Relaxed surfaces of Ga17As15 (I-43m)

Miller indices refer to the conventional cell with roughly a = 11.3 Å. A slab's termination, or an adsorbate's site, needn't be the most stable one. Unless it was free, the lattice is the bulk crystal's, which may come from another functional.

A (110) slab with CO added as an adsorbate (As15CGa17O), relaxed in RPBE with the first 16 atoms held:
34
Lattice="10.0775 0 0 -3.3592 9.5012 0 0 0 20.1197" pbc="T T F"
As 3.227 1.007 5.557
As -0.126 3.378 5.557
As 6.587 5.752 5.563
As 3.227 8.128 5.563
Ga 5.609 0.809 6.219
Ga 2.258 3.193 6.214
Ga -1.107 5.558 6.219
Ga 5.611 7.935 6.213
As 6.718 2.375 7.786
Ga 9.236 2.369 7.775
As 3.356 4.747 7.777
Ga 5.873 4.747 7.796
As 0 7.126 7.786
Ga 2.518 7.12 7.796
Ga -0.845 9.498 7.775
As 6.716 9.497 7.794
As 3.371 1.207 9.829
As 0.014 3.58 9.829
Ga 5.911 1.231 9.914
Ga 2.545 3.6 9.924
As 6.747 5.924 9.857
Ga -0.808 5.983 9.914
As 3.336 8.335 9.858
Ga 5.883 8.321 9.939
Ga 9.042 2.01 11.412
Ga -1.116 9.193 11.411
Ga 5.859 4.375 11.585
Ga 2.17 6.981 11.587
Ga 3.492 4.938 11.909
As 6.617 9.355 12.133
As 6.699 2.152 12.153
As -0.206 7.031 12.154
C 2.742 3.863 13.475
O 2.357 3.299 14.403
